Relaxed structures from a DFT study of one Au atom on free-standing pristine monolayer 1H-WSe2, at 6% biaxial tension

They can include metastable forms and reference structures, such as a clean host or a free molecule. Learned potentials proposed many of the starting structures, and made any amorphous part.

A slab (AuSe54W27, net moment 1 μB), relaxed in r2SCAN+rVV10:
82
Lattice="15.7371 9.0858 0 -15.7371 9.0858 0 0 0 17" pbc="T T F"
Se -1.752 1.012 5.922
Se 1.751 1.013 5.921
Se -6.994 4.038 5.907
Se -3.498 4.043 5.908
Se 0.001 4.038 5.916
Se 3.497 4.043 5.912
Se 6.993 4.039 5.91
Se -12.241 7.069 5.915
Se -8.745 7.068 5.909
Se -5.247 7.068 5.906
Se -1.747 7.064 5.91
Se 1.749 7.065 5.911
Se 5.246 7.068 5.908
Se 8.743 7.068 5.912
Se 12.239 7.067 5.915
Se -10.488 10.095 5.909
Se -6.995 10.096 5.907
Se -3.499 10.093 5.905
Se -0.001 10.095 5.905
Se 3.498 10.094 5.906
Se 6.994 10.095 5.906
Se 10.487 10.093 5.908
Se -5.246 13.126 5.91
Se -1.753 13.121 5.906
Se 1.752 13.121 5.905
Se 5.244 13.126 5.908
Se 0 16.15 5.919
W -3.513 2.027 7.506
W 0.001 2.023 7.522
W 3.51 2.026 7.509
W -8.743 5.047 7.508
W -1.748 5.047 7.516
W 1.747 5.048 7.517
W 8.742 5.047 7.512
W -5.247 5.051 7.508
W 5.248 5.052 7.512
W -13.987 8.077 7.521
W -10.491 8.077 7.514
W -6.993 8.077 7.508
W -3.499 8.076 7.507
W 0 8.078 7.509
W 3.498 8.077 7.509
W 6.993 8.078 7.51
W 10.491 8.077 7.515
W 13.985 8.074 7.519
W -8.741 11.105 7.51
W -5.246 11.104 7.508
W -1.751 11.102 7.507
W 1.75 11.103 7.506
W 5.246 11.105 7.507
W 8.74 11.105 7.509
W -3.498 14.134 7.513
W 0 14.117 7.503
W 3.497 14.133 7.513
Se -1.74 1.004 9.123
Se 1.741 1.005 9.125
Se -6.995 4.039 9.109
Se -3.502 4.042 9.112
Se -0.001 4.042 9.123
Se 3.5 4.041 9.115
Se 6.994 4.038 9.112
Se -12.237 7.065 9.119
Se -8.74 7.066 9.111
Se -5.246 7.069 9.11
Se -1.75 7.069 9.111
Se 1.749 7.071 9.112
Se 5.246 7.07 9.112
Se 8.74 7.067 9.113
Se 12.237 7.064 9.121
Se -10.486 10.096 9.114
Se -6.993 10.095 9.11
Se -3.498 10.094 9.109
Se 0 10.097 9.108
Se 3.498 10.096 9.109
Se 6.992 10.097 9.11
Se 10.485 10.097 9.113
Se -5.246 13.122 9.112
Se -1.75 13.118 9.11
Se 1.749 13.119 9.11
Se 5.247 13.122 9.11
Se -0.001 16.162 9.122
Au 15.665 9.061 11.095

A slab (AuSe54W27, net moment 1 μB), relaxed in r2SCAN+rVV10:
82
Lattice="15.7371 9.0858 0 -15.7371 9.0858 0 0 0 17" pbc="T T F"
Se -1.75 1.01 5.716
Se -6.999 4.04 5.711
Se -3.505 4.047 5.701
Se 0.004 4.047 5.7
Se 3.499 4.04 5.71
Se 6.995 4.039 5.709
Se -12.242 7.067 5.711
Se -8.745 7.068 5.709
Se -5.249 7.07 5.709
Se -1.75 7.066 5.711
Se 1.749 7.07 5.708
Se 5.246 7.068 5.709
Se 8.743 7.068 5.711
Se -13.979 10.096 5.7
Se -10.489 10.096 5.708
Se -6.995 10.096 5.711
Se -3.498 10.094 5.71
Se -0.001 10.094 5.71
Se 3.496 10.096 5.711
Se 6.989 10.096 5.709
Se 10.479 10.096 5.701
Se -5.248 13.121 5.709
Se -1.75 13.12 5.711
Se 1.749 13.121 5.709
Se 5.243 13.125 5.71
Se -3.503 16.143 5.702
Se 0.003 16.143 5.701
W -3.523 2.034 7.298
W 0.024 2.033 7.298
W -8.748 5.05 7.311
W -1.75 5.042 7.309
W 5.248 5.05 7.31
W 8.743 5.046 7.311
W -5.248 5.053 7.309
W 1.748 5.052 7.308
W -13.994 8.079 7.308
W -10.492 8.078 7.31
W -6.997 8.076 7.311
W -3.501 8.076 7.311
W 0.001 8.076 7.311
W 3.497 8.076 7.311
W 6.992 8.078 7.311
W 10.495 8.079 7.309
W -12.237 11.103 7.308
W -8.744 11.106 7.311
W -5.246 11.104 7.312
W -1.75 11.101 7.312
W 1.746 11.104 7.312
W 5.244 11.106 7.311
W 8.737 11.103 7.31
W -3.502 14.131 7.31
W 0.003 14.13 7.31
W 3.495 14.132 7.311
W -1.749 17.134 7.299
Se -1.749 1.01 8.85
Se 1.751 1.012 8.912
Se -6.998 4.04 8.91
Se -3.502 4.04 8.913
Se 0.003 4.039 8.912
Se 3.498 4.039 8.909
Se 6.994 4.039 8.912
Se -12.244 7.069 8.909
Se -8.746 7.068 8.913
Se -5.249 7.069 8.913
Se -1.75 7.063 8.909
Se 1.749 7.068 8.912
Se 5.246 7.067 8.913
Se 8.745 7.069 8.909
Se -10.491 10.096 8.912
Se -6.996 10.096 8.912
Se -3.498 10.094 8.914
Se -0.001 10.093 8.914
Se 3.496 10.095 8.912
Se 6.991 10.096 8.913
Se 10.487 10.098 8.913
Se -5.248 13.122 8.914
Se -1.75 13.122 8.911
Se 1.748 13.122 8.914
Se 5.243 13.125 8.913
Se -3.498 16.149 8.913
Se -0.001 16.149 8.913
Au -1.707 1.016 11.3

A slab (AuSe54W27, net moment 1 μB), relaxed in r2SCAN+rVV10:
82
Lattice="15.7371 9.0858 0 -15.7371 9.0858 0 0 0 17" pbc="T T F"
Se -6.998 4.039 5.938
Se -3.504 4.041 5.939
Se 3.501 4.041 5.939
Se 6.996 4.039 5.939
Se -8.746 7.068 5.939
Se -5.249 7.069 5.939
Se -1.753 7.068 5.94
Se 1.75 7.067 5.939
Se 5.247 7.068 5.938
Se 8.744 7.068 5.939
Se -13.987 10.093 5.95
Se -10.49 10.097 5.939
Se -6.995 10.096 5.938
Se -3.499 10.095 5.939
Se -0.002 10.092 5.939
Se 3.496 10.095 5.938
Se 6.993 10.095 5.937
Se 10.488 10.097 5.939
Se 13.985 10.093 5.95
Se -5.246 13.123 5.938
Se -1.751 13.12 5.939
Se 1.748 13.12 5.938
Se 5.244 13.123 5.937
Se -3.498 16.149 5.939
Se -0.002 16.146 5.939
Se 3.495 16.149 5.939
Se -0.001 4.042 5.95
W -0.001 2.019 7.54
W 3.506 2.023 7.542
W 8.744 5.047 7.54
W -5.252 5.051 7.539
W -1.758 5.054 7.542
W 1.756 5.054 7.542
W 5.25 5.05 7.54
W -10.494 8.077 7.54
W -6.997 8.078 7.54
W -3.501 8.078 7.541
W -0.001 8.075 7.541
W 3.498 8.078 7.54
W 6.994 8.077 7.539
W 10.491 8.077 7.541
W -8.741 11.106 7.54
W -5.247 11.105 7.54
W -1.75 11.103 7.54
W 1.748 11.103 7.539
W 5.244 11.105 7.539
W 8.739 11.105 7.54
W 12.229 11.108 7.542
W -3.499 14.13 7.541
W -0.001 14.127 7.539
W 3.496 14.13 7.539
W 6.991 14.134 7.539
W -1.751 17.151 7.542
W 1.749 17.151 7.542
Se -3.505 4.042 9.143
Se 3.503 4.041 9.143
Se 6.997 4.039 9.142
Se -8.745 7.067 9.141
Se -5.25 7.069 9.142
Se -1.753 7.072 9.144
Se 1.751 7.072 9.144
Se 5.248 7.069 9.141
Se 8.742 7.067 9.141
Se -10.487 10.095 9.143
Se -6.994 10.096 9.142
Se -3.499 10.096 9.142
Se -0.001 10.094 9.141
Se 3.497 10.096 9.141
Se 6.992 10.096 9.141
Se 10.484 10.095 9.143
Se -5.247 13.123 9.142
Se -1.75 13.12 9.142
Se 1.748 13.12 9.141
Se 5.245 13.122 9.141
Se 8.738 13.125 9.141
Se -3.501 16.147 9.144
Se -0.001 16.144 9.143
Se 3.499 16.146 9.143
Se -0.001 4.053 9.151
Se -13.976 10.087 9.151
Se 13.974 10.088 9.151
Au 0.011 2.025 11.063

A slab (AuSe54W27, net moment 1 μB), relaxed in r2SCAN+rVV10:
82
Lattice="15.7371 9.0858 0 -15.7371 9.0858 0 0 0 17" pbc="T T F"
Se 12.057 6.973 6.612
Se 6.962 4.023 6.725
Se -8.755 7.06 6.745
Se -5.265 7.083 6.701
Se -1.756 7.087 6.722
Se 1.756 7.078 6.723
Se 5.242 7.056 6.713
Se 8.705 7.062 6.731
Se -7.032 10.083 6.705
Se -3.519 10.089 6.686
Se 0.007 10.089 6.696
Se 3.528 10.082 6.702
Se 7.009 10.089 6.727
Se -5.306 13.078 6.688
Se -1.752 13.095 6.713
Se 1.793 13.086 6.742
Se 5.261 13.116 6.739
Se 8.741 13.112 6.74
Se 3.481 4.024 6.777
Se -3.501 4.064 6.79
Se -0.01 4.09 6.794
Se -12.219 7.058 6.814
Se -10.528 10.084 6.785
Se 10.516 10.117 6.796
Se 0.105 16.078 6.901
Se 1.685 1.007 7.035
Se 13.944 10.08 7.048
W -5.275 5.105 8.332
W 5.242 5.063 8.339
W -6.997 8.083 8.318
W -3.519 8.099 8.304
W 0 8.103 8.313
W 3.514 8.083 8.314
W 6.969 8.07 8.326
W -8.746 11.096 8.339
W -5.276 11.079 8.296
W -1.767 11.077 8.294
W 1.777 11.057 8.309
W 5.262 11.086 8.324
W -7.025 14.109 8.315
W -3.573 14.08 8.29
W 7.005 14.121 8.342
W -1.967 16.762 8.258
W 3.545 2.058 8.434
W -1.746 5.131 8.378
W 1.749 5.108 8.369
W 10.444 8.044 8.351
W -10.464 8.051 8.391
W 8.733 11.093 8.355
W 0.028 13.995 8.362
W 3.546 14.1 8.375
W -3.583 2.133 8.476
W -0.01 2.31 8.602
W 1.929 17.04 8.593
Au 15.426 9.006 9.682
Se -6.997 4.042 9.942
Se 6.988 4.035 9.933
Se 8.691 7.037 9.929
Se -5.258 7.114 9.925
Se 1.763 7.141 9.931
Se 5.239 7.076 9.934
Se -1.767 7.16 9.933
Se -6.994 10.089 9.924
Se -3.519 10.098 9.902
Se -0.006 10.098 9.908
Se 3.519 10.075 9.922
Se 6.983 10.077 9.94
Se 1.803 13.004 9.945
Se -5.288 13.075 9.907
Se -1.805 13.054 9.906
Se 3.525 4.112 9.979
Se -3.57 4.212 9.986
Se -8.691 7.05 9.951
Se -10.429 10.094 9.987
Se 10.437 10.078 9.989
Se 5.288 13.075 9.95
Se -3.633 16.029 9.958
Se 0.024 4.322 10.077
Se 3.68 16.041 10.081
Se 1.961 1.141 10.207
Se 0.227 15.736 10.201
Se -1.895 1.684 10.388

A slab (AuSe54W27, net moment 1 μB), relaxed in r2SCAN+rVV10:
82
Lattice="15.7371 9.0858 0 -15.7371 9.0858 0 0 0 17" pbc="T T F"
Se 0.432 15.724 6.742
Se -1.945 1.502 6.778
Se 0.005 4.217 6.908
Se -3.533 4.353 6.894
Se 8.539 6.922 6.894
Se 12.016 6.965 6.932
Se -13.913 10.086 6.876
Se 3.71 16.021 6.906
Se -6.944 4.012 6.978
Se 3.473 4.022 6.958
Se -8.672 7.024 6.971
Se 5.212 7.013 6.976
Se 1.762 7.103 6.967
Se -5.251 7.16 6.977
Se -1.731 7.189 6.971
Se -10.486 10.038 6.96
Se 3.584 10.024 6.971
Se 7.056 10.045 6.981
Se 10.572 10 6.998
Se -7.018 10.08 6.974
Se -3.494 10.137 6.985
Se 0.034 10.115 6.978
Se -8.815 13.045 6.971
Se 1.936 12.952 6.955
Se 5.365 13.039 6.97
Se -5.343 13.053 6.963
Se -1.725 13.141 7.012
Au -0.516 17.823 7.743
W -0.019 2.224 8.464
W -3.527 2.466 8.549
W 12.547 8.941 8.485
W -12.244 11.069 8.538
W 1.972 16.982 8.464
W -8.668 5.007 8.581
W 5.202 4.994 8.576
W 1.74 5.09 8.559
W -5.254 5.155 8.581
W -1.75 5.186 8.561
W 10.173 7.819 8.559
W -10.42 8.008 8.564
W 3.514 8.042 8.585
W 6.958 8.008 8.583
W -6.993 8.094 8.589
W -3.492 8.145 8.587
W 0.031 8.124 8.581
W -8.776 11.048 8.578
W 1.854 11.007 8.581
W 5.324 11.034 8.585
W -5.286 11.081 8.587
W -1.727 11.116 8.585
W 8.806 11.065 8.576
W -3.622 14.037 8.566
W 0.221 13.959 8.573
W 3.64 14.04 8.562
W -7.099 14.066 8.579
Se -14.036 10.021 10.035
Se -1.851 1.337 10.116
Se 12.093 7.018 10.125
Se 10.61 10.003 10.106
Se -1.724 13.156 10.142
Se 0.249 15.903 10.055
Se -6.941 4.006 10.184
Se 3.452 3.989 10.159
Se 0 4.127 10.158
Se -3.511 4.311 10.239
Se -8.697 7.028 10.189
Se 5.213 7.004 10.19
Se 1.756 7.077 10.185
Se -5.248 7.15 10.198
Se -1.724 7.164 10.185
Se -10.527 10.04 10.164
Se 3.581 10.028 10.2
Se 7.065 10.047 10.184
Se -7.027 10.084 10.199
Se -3.492 10.139 10.191
Se 0.036 10.114 10.189
Se -8.82 13.045 10.186
Se 1.928 12.981 10.184
Se -5.332 13.072 10.194
Se 5.35 13.053 10.185
Se 3.622 16.062 10.167
Se 8.563 6.928 10.258

A slab (AuSe54W27, net moment 1 μB), relaxed in r2SCAN+rVV10:
82
Lattice="15.7371 9.0858 0 -15.7371 9.0858 0 0 0 17" pbc="T T F"
Se 8.566 6.933 6.742
Se -6.938 4.011 6.816
Se 3.455 3.993 6.841
Se 0.004 4.132 6.842
Se -3.508 4.316 6.761
Se -8.694 7.033 6.811
Se 5.216 7.008 6.81
Se 1.76 7.082 6.814
Se -5.245 7.155 6.802
Se -1.721 7.169 6.815
Se -10.524 10.045 6.837
Se 3.584 10.033 6.8
Se -7.024 10.089 6.801
Se -3.489 10.143 6.809
Se 0.04 10.119 6.811
Se 7.068 10.052 6.816
Se -8.817 13.049 6.814
Se 1.931 12.986 6.816
Se -5.329 13.076 6.806
Se 5.353 13.058 6.814
Se 3.625 16.067 6.833
Se -1.848 1.343 6.883
Se 12.095 7.022 6.874
Se 10.613 10.007 6.893
Se -1.721 13.161 6.857
Se 0.251 15.909 6.945
Se -14.033 10.026 6.966
W -8.665 5.012 8.419
W 5.205 4.999 8.425
W 1.743 5.095 8.441
W -5.251 5.159 8.418
W -1.746 5.191 8.439
W 10.176 7.825 8.44
W -10.416 8.013 8.436
W 3.517 8.047 8.415
W 6.961 8.013 8.417
W -6.99 8.099 8.411
W -3.489 8.149 8.413
W 0.034 8.129 8.419
W 1.857 11.013 8.419
W 5.327 11.039 8.415
W -8.773 11.053 8.422
W -5.283 11.086 8.412
W -1.724 11.121 8.414
W 8.809 11.069 8.423
W -3.619 14.042 8.434
W 0.224 13.964 8.427
W 3.643 14.045 8.438
W -7.095 14.071 8.421
W -0.016 2.229 8.536
W -3.524 2.47 8.451
W 12.551 8.945 8.513
W -12.241 11.073 8.462
W 1.976 16.987 8.537
Au -0.512 17.828 9.256
Se -6.94 4.016 10.022
Se 3.477 4.026 10.042
Se -8.668 7.029 10.029
Se 5.215 7.017 10.024
Se 1.765 7.108 10.033
Se -5.247 7.165 10.022
Se -1.727 7.194 10.029
Se -10.483 10.043 10.041
Se 3.588 10.029 10.029
Se 7.06 10.05 10.019
Se 10.576 10.005 10.001
Se -7.015 10.085 10.026
Se -3.491 10.142 10.015
Se 0.038 10.12 10.021
Se -8.812 13.049 10.029
Se 1.939 12.957 10.045
Se 5.368 13.044 10.03
Se -5.34 13.058 10.036
Se -1.722 13.145 9.988
Se 0.009 4.223 10.093
Se -3.53 4.357 10.105
Se 8.543 6.927 10.105
Se 12.02 6.97 10.067
Se -13.91 10.09 10.124
Se 3.714 16.025 10.095
Se -1.941 1.506 10.222
Se 0.435 15.729 10.258

A slab (AuSe54W27, net moment 1 μB), relaxed in r2SCAN+rVV10:
82
Lattice="15.7371 9.0858 0 -15.7371 9.0858 0 0 0 17" pbc="T T F"
Se 0.509 15.691 6.612
Se -1.998 1.414 6.801
Se -13.769 10.216 6.794
Se -0.007 4.254 6.92
Se -11.983 6.947 6.924
Se 3.526 4.095 7.014
Se 12.064 7.013 7.042
Se 1.758 7.122 7.049
Se -10.415 10.084 7.022
Se 1.861 12.975 7.015
Se -1.792 13.087 7.011
Se 6.987 4.036 7.068
Se -3.575 4.147 7.056
Se -8.673 7.044 7.07
Se -5.254 7.098 7.079
Se -1.771 7.129 7.05
Se 5.239 7.072 7.077
Se 8.677 7.056 7.093
Se -6.991 10.087 7.066
Se -3.52 10.097 7.06
Se 0.001 10.093 7.058
Se 3.531 10.063 7.075
Se 6.985 10.077 7.098
Se 10.402 10.084 7.095
Se -5.299 13.096 7.072
Se 5.316 13.063 7.068
Se 8.741 13.119 7.093
Au -0.223 17.944 7.318
W -0.016 2.239 8.408
W 1.994 17.01 8.399
W 0.054 14.005 8.524
W -3.604 2.115 8.64
W -1.755 5.108 8.626
W 1.74 5.086 8.61
W -10.44 8.048 8.632
W -12.184 11.129 8.567
W -1.765 11.105 8.645
W -3.55 14.11 8.649
W 3.569 14.096 8.623
W -8.721 5.036 8.688
W 8.705 5.036 8.685
W -5.274 5.098 8.691
W 5.235 5.051 8.662
W 10.406 8.039 8.71
W -6.981 8.09 8.687
W -3.507 8.101 8.676
W -0.006 8.094 8.659
W 3.5 8.072 8.682
W 6.956 8.065 8.704
W 13.531 8.091 8.742
W -8.733 11.096 8.662
W -5.265 11.088 8.675
W 1.782 11.053 8.668
W 5.253 11.076 8.697
W 8.708 11.105 8.706
Se -14.024 10.043 9.966
Se -0.038 16.125 9.952
Se -1.761 1.14 10.1
Se 3.468 4.015 10.215
Se 0.001 4.063 10.186
Se -10.513 10.09 10.224
Se -1.718 13.137 10.204
Se 1.767 13.109 10.211
Se 3.536 16.12 10.207
Se -6.998 4.048 10.304
Se 6.964 4.02 10.276
Se -3.509 4.098 10.259
Se 5.215 7.042 10.295
Se 8.672 7.039 10.312
Se -8.731 7.069 10.277
Se -5.244 7.102 10.299
Se -1.75 7.086 10.261
Se 1.735 7.062 10.256
Se -7.006 10.1 10.288
Se -3.497 10.113 10.273
Se -0.013 10.101 10.26
Se 3.5 10.072 10.299
Se 6.976 10.081 10.314
Se 10.463 10.108 10.288
Se -5.27 13.096 10.269
Se 5.258 13.109 10.278
Se -3.671 16.043 10.388
